Relaxed crystal structures

CoO2 (I-42d), relaxed in r2SCAN+U:
{"group": "I-42d", "cell": {"a": 5.34, "c": 8.015}, "sites": [["Co", "4a", 0, 0, 0], ["O", "8d", 0.0985, 0.25, 0.125]]}

K2GeO3 (Cmc21), relaxed in r2SCAN+U:
{"group": "Cmc2_1", "cell": {"a": 11.908, "b": 6.828, "c": 5.332}, "sites": [["K", "8b", 0.1621, 0.3366, 0.02], ["Ge", "4a", 0, 0.15, 0.5545], ["O", "8b", 0.1241, 0.2759, 0.5101], ["O", "4a", 0, 0.0781, 0.8848]]}

K2Co2O5 (C2/c), relaxed in r2SCAN+U:
{"group": "C2/c", "cell": {"a": 8.249, "b": 8.278, "c": 8.253, "beta": 92.7}, "sites": [["K", "8f", 0.2713, 0.0266, 0.2901], ["Co", "8f", 0.9645, 0.7888, 0.0354], ["O", "4a", 0, 0, 0], ["O", "4c", 0.25, 0.25, 0], ["O", "4e", 0, 0.7547, 0.25], ["O", "8f", 0.083, 0.667, 0.9256]]}

Rb2Co2O5 (C2/c), relaxed in r2SCAN+U:
{"group": "C2/c", "cell": {"a": 8.438, "b": 8.517, "c": 8.509, "beta": 95.02}, "sites": [["Rb", "8f", 0.2751, 0.0226, 0.2834], ["Co", "8f", 0.9601, 0.796, 0.0392], ["O", "4a", 0, 0, 0], ["O", "4c", 0.25, 0.25, 0], ["O", "4e", 0, 0.7681, 0.25], ["O", "8f", 0.0714, 0.6739, 0.936]]}

Cs2Co2O5 (C2/c), relaxed in r2SCAN+U:
{"group": "C2/c", "cell": {"a": 8.711, "b": 8.814, "c": 8.81, "beta": 97.3}, "sites": [["Cs", "8f", 0.2816, 0.0194, 0.279], ["Co", "8f", 0.9543, 0.8047, 0.0435], ["O", "4a", 0, 0, 0], ["O", "4c", 0.25, 0.25, 0], ["O", "4e", 0, 0.7821, 0.25], ["O", "8f", 0.0597, 0.6839, 0.9476]]}

Cs2Co2O5 (R-3m), relaxed in r2SCAN+U:
{"group": "R-3m", "cell": {"a": 5.945, "c": 16.732}, "sites": [["Cs", "3a", 0, 0, 0], ["Cs", "3b", 0, 0, 0.5], ["Co", "6c", 0, 0, 0.2951], ["O", "6c", 0, 0, 0.1937], ["O", "9e", 0.5, 0, 0]]}

Cs2Co2O5 (C2/m), relaxed in r2SCAN+U:
{"group": "I2/m", "cell": {"a": 9.037, "b": 8.605, "c": 9.088, "beta": 100.32}, "sites": [["Cs", "4i", 0.2998, 0, 0.0073], ["Cs", "4i", 0.2377, 0, 0.5644], ["Co", "8j", 0.0534, 0.2057, 0.1939], ["O", "8j", 0.946, 0.3002, 0.3017], ["O", "4i", 0.0257, 0, 0.2131], ["O", "4g", 0, 0.259, 0], ["O", "4e", 0.25, 0.25, 0.25]]}

Rb2Co2O5 (C2/m), relaxed in r2SCAN+U:
{"group": "I2/m", "cell": {"a": 8.648, "b": 8.399, "c": 8.809, "beta": 97.65}, "sites": [["Rb", "4i", 0.3041, 0, 0.0205], ["Rb", "4i", 0.2421, 0, 0.5766], ["Co", "8j", 0.046, 0.2104, 0.1961], ["O", "8j", 0.9342, 0.3069, 0.3119], ["O", "4i", 0.0101, 0, 0.2077], ["O", "4g", 0, 0.2734, 0], ["O", "4e", 0.25, 0.25, 0.25]]}

K2CoO3 (Cmcm), relaxed in HSE06:
{"group": "Cmcm", "cell": {"a": 11.701, "b": 6.512, "c": 5.744}, "sites": [["K", "8g", 0.1509, 0.2826, 0.25], ["Co", "4c", 0, 0.8284, 0.25], ["O", "4a", 0, 0, 0], ["O", "8g", 0.1259, 0.688, 0.25]]}
